Relaxed surfaces of Zr5Sb3N (P63/mcm)

Miller indices refer to the conventional cell with roughly a = 8.3 Å, c = 5.7 Å. A slab's termination, or an adsorbate's site, needn't be the most stable one. Unless it was free, the lattice is the bulk crystal's, which may come from another functional.

A (0001) slab (8 N, 24 Sb and 40 Zr atoms), relaxed in RPBE:
72
Lattice="8.4408 0 0 0 14.62 0 0 0 26.7952" pbc="T T F"
Zr 4.221 2.411 7.501
Zr 8.426 9.77 7.515
N 4.188 7.307 8.132
Sb 1.634 2.935 8.482
Sb 6.029 4.289 8.539
Sb 0.669 7.235 8.539
Sb 1.741 11.749 8.48
Sb 5.085 14.553 8.483
Sb 5.895 10.404 8.551
Zr 3.334 5.723 9.179
Zr 5.997 7.354 9.189
Zr 3.259 8.853 9.178
Zr 1.915 0.028 9.349
Zr 7.53 12.97 9.349
Zr 7.477 1.62 9.351
Zr 8.422 4.844 10.258
Zr 4.227 12.219 10.263
Zr 4.225 2.41 10.357
Zr 8.428 9.769 10.367
N 0.014 0 10.607
N 4.205 7.312 10.697
Sb 2.466 4.327 11.81
Sb 7.654 7.279 11.826
Sb 2.519 10.32 11.812
Sb 6.729 2.999 11.886
Sb 6.692 11.647 11.889
Sb 3.473 14.599 11.887
Zr 6.59 0.009 12.041
Zr 0.947 1.612 12.043
Zr 5.128 5.685 12.025
Zr 2.342 7.325 12.03
Zr 5.156 8.915 12.036
Zr 0.937 13.006 12.045
N 0.015 0.01 13.403
Zr 4.211 2.44 13.387
Zr 0.009 4.87 13.408
N 4.206 7.3 13.392
Zr 0.008 9.748 13.376
Zr 4.212 12.182 13.419
Zr 7.533 1.625 14.771
Zr 3.273 5.698 14.753
Zr 6.071 7.301 14.754
Zr 3.284 8.924 14.75
Zr 7.506 13.015 14.759
Zr 1.878 14.605 14.765
Sb 5.932 4.311 14.909
Sb 0.747 7.331 14.908
Sb 5.969 10.283 14.907
Sb 5.008 0.031 14.969
Sb 1.755 2.983 14.985
Sb 1.701 11.61 14.983
N 0.015 14.618 16.098
N 4.206 7.31 16.188
Zr 8.436 4.9 16.438
Zr 4.233 12.161 16.428
Zr 4.239 2.466 16.537
Zr 8.435 9.711 16.532
Zr 5.184 5.69 17.445
Zr 2.305 7.282 17.446
Zr 5.132 8.96 17.446
Zr 0.886 1.587 17.617
Zr 0.962 13.077 17.617
Zr 6.664 14.576 17.606
Sb 6.766 11.526 18.244
Sb 3.551 0.075 18.256
Sb 6.632 3.021 18.257
Sb 2.586 4.375 18.314
Sb 7.576 7.377 18.312
Sb 2.48 10.181 18.315
N 0.033 0.003 18.663
Zr -0.001 4.899 19.294
Zr 4.235 12.16 19.281

A (0001) slab with H added as an adsorbate (1 H, 8 N, 24 Sb and 40 Zr atoms), relaxed in RPBE with the first 39 atoms held:
73
Lattice="8.4408 0 0 0 14.62 0 0 0 26.7952" pbc="T T F"
Zr 4.221 2.411 6.251
Zr 8.426 9.77 6.265
N 4.188 7.307 6.882
Sb 1.634 2.935 7.232
Sb 1.741 11.749 7.23
Sb 5.085 14.553 7.233
Sb 6.029 4.289 7.289
Sb 0.669 7.235 7.289
Sb 5.895 10.404 7.301
Zr 3.334 5.723 7.929
Zr 5.997 7.354 7.939
Zr 3.259 8.853 7.928
Zr 1.915 0.028 8.099
Zr 7.477 1.62 8.101
Zr 7.53 12.97 8.099
Zr 8.422 4.844 9.008
Zr 4.227 12.219 9.013
Zr 4.225 2.41 9.107
Zr 8.428 9.769 9.117
N 0.014 0 9.357
N 4.205 7.312 9.447
Sb 6.729 2.999 10.636
Sb 2.466 4.327 10.56
Sb 7.654 7.279 10.576
Sb 2.519 10.32 10.562
Sb 6.692 11.647 10.639
Sb 3.473 14.599 10.637
Zr 6.59 0.009 10.791
Zr 0.947 1.612 10.793
Zr 5.128 5.685 10.775
Zr 2.342 7.325 10.78
Zr 5.156 8.915 10.786
Zr 0.937 13.006 10.795
Zr 4.211 2.44 12.137
N 4.206 7.3 12.142
Zr 0.008 9.748 12.126
N 0.015 0.01 12.153
Zr 0.009 4.87 12.158
Zr 4.212 12.182 12.169
Zr 7.53 1.62 13.516
Zr 3.267 5.696 13.484
Zr 6.073 7.295 13.487
Zr 3.288 8.928 13.485
Zr 7.506 13.015 13.508
Zr 1.876 14.605 13.518
Sb 5.004 0.031 13.719
Sb 1.75 2.982 13.73
Sb 5.928 4.315 13.671
Sb 0.758 7.33 13.667
Sb 5.968 10.276 13.666
Sb 1.7 11.608 13.726
N 0.012 14.617 14.847
N 4.22 7.308 14.893
Zr 8.432 4.903 15.199
Zr 4.234 12.157 15.179
Zr 4.239 2.468 15.287
Zr 8.429 9.707 15.282
Zr 5.161 5.728 16.233
Zr 2.372 7.286 16.22
Zr 5.118 8.91 16.235
Zr 0.877 1.583 16.362
Zr 0.95 13.078 16.362
Zr 6.65 14.578 16.353
Sb 3.539 0.072 16.997
Sb 6.628 3.034 17.02
Sb 2.453 10.224 17.033
Sb 6.751 11.517 16.998
Sb 2.563 4.326 17.051
Sb 7.629 7.377 17.062
N 0.011 0.002 17.41
H 4.211 7.307 17.354
Zr 4.225 12.163 18.036
Zr 0.005 4.895 18.063

A (0001) slab with H added as an adsorbate (1 H, 8 N, 24 Sb and 40 Zr atoms), relaxed in RPBE with the first 39 atoms held:
73
Lattice="8.4408 0 0 0 14.62 0 0 0 26.7952" pbc="T T F"
Zr 4.221 2.411 6.251
Zr 8.426 9.77 6.265
N 4.188 7.307 6.882
Sb 1.634 2.935 7.232
Sb 1.741 11.749 7.23
Sb 5.085 14.553 7.233
Sb 6.029 4.289 7.289
Sb 0.669 7.235 7.289
Sb 5.895 10.404 7.301
Zr 3.334 5.723 7.929
Zr 5.997 7.354 7.939
Zr 3.259 8.853 7.928
Zr 1.915 0.028 8.099
Zr 7.477 1.62 8.101
Zr 7.53 12.97 8.099
Zr 8.422 4.844 9.008
Zr 4.227 12.219 9.013
Zr 4.225 2.41 9.107
Zr 8.428 9.769 9.117
N 0.014 0 9.357
N 4.205 7.312 9.447
Sb 6.729 2.999 10.636
Sb 2.466 4.327 10.56
Sb 7.654 7.279 10.576
Sb 2.519 10.32 10.562
Sb 6.692 11.647 10.639
Sb 3.473 14.599 10.637
Zr 6.59 0.009 10.791
Zr 0.947 1.612 10.793
Zr 5.128 5.685 10.775
Zr 2.342 7.325 10.78
Zr 5.156 8.915 10.786
Zr 0.937 13.006 10.795
Zr 4.211 2.44 12.137
N 4.206 7.3 12.142
Zr 0.008 9.748 12.126
N 0.015 0.01 12.153
Zr 0.009 4.87 12.158
Zr 4.212 12.182 12.169
Zr 7.527 1.626 13.505
Zr 3.274 5.702 13.496
Zr 6.069 7.299 13.505
Zr 3.285 8.921 13.494
Zr 7.503 13.011 13.492
Zr 1.881 14.609 13.489
Sb 5.004 0.03 13.701
Sb 1.754 2.985 13.707
Sb 5.927 4.309 13.663
Sb 0.749 7.331 13.661
Sb 5.967 10.285 13.658
Sb 1.703 11.61 13.703
N 0.016 0 14.93
N 4.205 7.308 14.941
Zr 8.435 4.884 15.18
Zr 4.225 12.172 15.173
Zr 4.225 2.453 15.28
Zr 8.435 9.729 15.274
Zr 5.178 5.687 16.194
Zr 2.307 7.28 16.193
Zr 5.127 8.963 16.193
Zr 0.902 1.624 16.294
Zr 0.981 13.04 16.291
Zr 6.616 14.576 16.302
Sb 3.528 0.075 17.013
Sb 6.636 2.996 17.008
Sb 7.576 7.376 17.041
Sb 6.768 11.55 17
Sb 2.576 4.359 17.051
Sb 2.466 10.191 17.05
N 0.025 0.002 17.52
Zr 8.432 4.893 18.033
Zr 4.226 12.162 18.021
H 0.022 0.002 18.544
